Relaxed point defects in La3Al5O12 (Ia-3d)

Each is one defect in a periodic cell, named by the atoms that it adds and removes. Nearby atoms may have rearranged, and its site needn't be the most stable one. Unless it was free, the lattice is the bulk crystal's, which may come from another functional.

One interstitial Mg atom (Al20La12MgO48, charge +2), loosely relaxed in r2SCAN:
81
Lattice="6.2002 6.2002 -6.2002 6.2002 6.2002 6.2002 6.2002 -6.2002 -6.2002" pbc="T T T"
O 11.922 0.747 -10.186
O 13.745 2.597 -8.892
O 9.6 1.413 -8.576
Al 11.269 1.011 -8.527
Al 12.511 3.266 -7.814
O 8.691 3.594 -7.45
O 11.839 1.797 -6.974
O 8.013 -0.439 -6.758
O 6.74 -4.393 -6.633
O 12.967 4.415 -6.604
Al 9.323 -1.535 -6.253
La 15.418 4.626 -6.249
Al 9.298 4.688 -6.194
Al 12.396 6.215 -6.165
La 9.173 1.582 -6.117
O 6.758 1.797 -5.805
O 10.589 -0.377 -5.693
O 14.217 6.65 -5.678
O 5.708 4.466 -5.591
O 8.008 5.832 -5.647
O 8.792 -2.661 -4.956
O 14.868 2.571 -4.983
O 9.859 3.549 -4.923
La 6.261 -3.055 -4.691
Al 6.32 3.022 -4.661
La 12.385 3.088 -4.671
O 6.613 -0.547 -4.391
O 12.801 0.541 -4.431
O 12.015 5.624 -4.383
O 15.631 4.757 -3.858
O 8.832 1.297 -3.653
Mg 5.062 5.044 -3.733
O 9.787 7.477 -3.671
O 4.968 2.73 -3.547
O 7.509 3.685 -3.515
O 13.643 8.771 -3.495
La 4.641 0.001 -3.126
Al 7.735 0 -3.113
La 10.815 0 -3.128
Al 9.335 3.107 -3.081
Al 15.374 3.056 -3.149
La 7.891 6.226 -3.097
Al 10.918 6.193 -3.108
La 14.026 6.197 -3.112
O 4.956 -2.585 -2.702
O 11.106 2.495 -2.706
O 13.599 3.579 -2.705
O 8.866 -1.262 -2.566
O 2.672 1.268 -2.584
O 9.788 4.916 -2.544
O 6.602 0.545 -1.84
O 5.746 5.605 -1.831
O 12.007 6.762 -1.827
Al 12.356 3.068 -1.571
La 12.367 9.292 -1.558
La 6.286 2.996 -1.514
O 8.795 2.654 -1.268
O 3.64 3.538 -1.342
O 9.879 8.86 -1.291
O 4.383 -0.414 -0.56
O 8.015 6.567 -0.586
O 10.633 0.391 -0.48
O 11.83 4.356 -0.452
Al 9.339 1.532 0.039
La 3.126 1.582 -0.032
La 9.335 4.62 0.005
Al 6.243 6.069 0.035
Al 12.391 6.166 -0.048
Al 9.299 7.708 -0.041
O 5.631 1.812 0.442
O 6.762 4.325 0.428
O 10.589 6.615 0.544
O 9.838 2.672 1.319
Al 6.184 3.081 1.566
O 8.873 4.931 2.533
O 4.921 3.679 2.674
Al 7.742 6.205 3.048
Al 3.138 3.114 3.064
Al 9.223 3.157 3.116
O 6.619 5.637 4.324
Al 6.272 6.215 6.046

One interstitial Mg atom (Al20La12MgO48), loosely relaxed in r2SCAN:
81
Lattice="6.2002 6.2002 -6.2002 6.2002 6.2002 6.2002 6.2002 -6.2002 -6.2002" pbc="T T T"
O 12.109 0.583 -10.516
Al 10.869 0.055 -9.303
Al 9.248 3.13 -9.238
O 13.618 2.516 -9.008
O 9.718 1.301 -8.729
Al 12.404 3.047 -7.769
O 8.69 3.555 -7.417
O 8.002 -0.415 -6.772
O 13.014 4.315 -6.652
O 11.83 1.801 -6.618
O 6.786 -4.312 -6.492
Al 9.248 -1.568 -6.201
La 9.292 1.554 -6.197
La 15.514 4.649 -6.213
Al 12.457 6.135 -6.229
Al 12.338 -0.027 -6.149
Al 9.299 4.669 -6.147
O 6.753 1.838 -5.813
O 10.516 -0.449 -5.593
O 8.089 5.914 -5.615
O 14.24 6.588 -5.648
O 8.716 -2.806 -4.986
O 14.95 2.713 -4.939
O 9.872 3.517 -4.901
Mg 7.747 -4.65 -4.652
Al 6.219 3.102 -4.671
La 12.408 3.092 -4.65
La 5.887 -2.783 -4.648
O 6.661 -0.489 -4.418
O 12.79 0.552 -4.365
O 11.985 5.63 -4.401
O 8.915 1.264 -3.654
O 15.952 4.986 -3.711
O 9.588 7.411 -3.692
O 4.922 2.604 -3.583
O 7.518 3.592 -3.558
O 13.665 8.75 -3.49
Al 15.529 3.165 -3.154
Al 10.832 6.202 -3.155
Al 9.299 -3.099 -3.103
Al 7.773 -0.001 -3.119
La 10.854 -0.013 -3.092
La 4.647 0.051 -3.144
Al 9.367 3.046 -3.073
La 13.951 6.213 -3.105
La 7.755 5.884 -2.788
O 13.701 3.674 -2.686
O 4.867 -2.544 -2.582
O 8.876 -1.307 -2.603
O 2.64 1.32 -2.607
O 11.187 2.489 -2.649
O 9.82 4.863 -2.547
O 11.947 6.812 -1.887
O 6.687 0.497 -1.82
O 5.686 5.647 -1.768
La 12.387 9.313 -1.554
La 6.253 3.048 -1.549
Al 12.456 3.099 -1.534
O 8.806 2.616 -1.281
O 3.657 3.618 -1.336
O 9.799 8.875 -1.312
O 4.438 -0.518 -0.553
O 10.609 0.426 -0.501
O 11.848 4.436 -0.519
O 7.985 6.661 -0.495
La 3.418 1.552 -0.315
Al 12.373 6.256 -0.066
Al 12.4 0.001 -0.001
Al 9.305 1.53 0.018
Al 9.285 7.773 -0.004
La 9.254 4.65 0.053
O 11.904 10.61 0.426
O 5.711 1.782 0.458
O 6.699 4.381 0.48
O 10.582 6.688 0.498
O 9.797 2.641 1.317
Al 6.201 3.084 1.568
O 8.814 4.921 2.602
O 4.892 3.598 2.67
Al 7.729 6.219 3.102
O 6.627 5.702 4.409

One interstitial Mg atom (Al20La12MgO48, charge +1, atomic moments summing to 0.6 μB), loosely relaxed in r2SCAN:
81
Lattice="6.2002 6.2002 -6.2002 6.2002 6.2002 6.2002 6.2002 -6.2002 -6.2002" pbc="T T T"
O 12.118 0.594 -10.512
Al 10.872 0.052 -9.302
Al 9.25 3.123 -9.232
O 13.614 2.506 -9.016
O 9.721 1.3 -8.732
Al 12.404 3.05 -7.771
O 8.694 3.557 -7.42
O 8.003 -0.419 -6.769
O 13.009 4.321 -6.655
O 11.837 1.8 -6.621
O 6.795 -4.311 -6.484
Al 9.251 -1.572 -6.201
Al 12.334 -0.022 -6.15
La 9.296 1.554 -6.19
La 15.517 4.65 -6.218
Al 12.454 6.132 -6.224
Al 9.3 4.672 -6.149
O 6.744 1.836 -5.804
O 14.236 6.601 -5.66
O 10.521 -0.454 -5.597
O 8.09 5.92 -5.607
O 8.707 -2.816 -4.99
O 14.96 2.701 -4.936
O 9.868 3.522 -4.9
Mg 7.748 -4.648 -4.651
Al 6.214 3.102 -4.661
La 12.411 3.099 -4.653
La 5.898 -2.796 -4.648
O 6.646 -0.502 -4.414
O 12.8 0.543 -4.367
O 11.98 5.637 -4.402
O 15.956 4.981 -3.706
O 9.582 7.412 -3.698
O 8.903 1.267 -3.642
O 4.927 2.583 -3.552
O 7.511 3.606 -3.541
O 13.667 8.759 -3.499
La 4.655 0.048 -3.154
Al 15.523 3.169 -3.153
Al 10.83 6.203 -3.152
Al 9.303 -3.096 -3.1
Al 7.762 0 -3.114
La 10.849 -0.019 -3.083
Al 9.371 3.049 -3.079
La 13.951 6.206 -3.113
La 7.754 5.901 -2.805
O 13.702 3.667 -2.68
O 4.872 -2.534 -2.597
O 8.865 -1.307 -2.602
O 2.659 1.31 -2.597
O 11.183 2.494 -2.647
O 9.802 4.873 -2.535
O 11.947 6.809 -1.883
O 6.653 0.519 -1.827
O 5.704 5.635 -1.774
La 6.255 3.044 -1.554
La 12.381 9.321 -1.551
Al 12.453 3.099 -1.53
O 8.783 2.652 -1.275
O 3.668 3.6 -1.33
O 9.8 8.865 -1.311
O 4.43 -0.5 -0.566
O 10.608 0.437 -0.5
O 11.838 4.431 -0.503
O 7.993 6.641 -0.506
La 3.402 1.55 -0.301
Al 12.38 6.254 -0.07
Al 12.397 -0.001 -0.002
Al 9.303 1.542 0.011
Al 9.289 7.763 -0.004
La 9.258 4.644 0.057
O 5.698 1.791 0.439
O 6.72 4.374 0.447
O 11.903 10.609 0.437
O 10.576 6.655 0.515
O 9.807 2.656 1.312
Al 6.201 3.089 1.559
O 8.846 4.927 2.584
O 4.893 3.599 2.661
Al 7.738 6.214 3.103
O 6.635 5.703 4.409
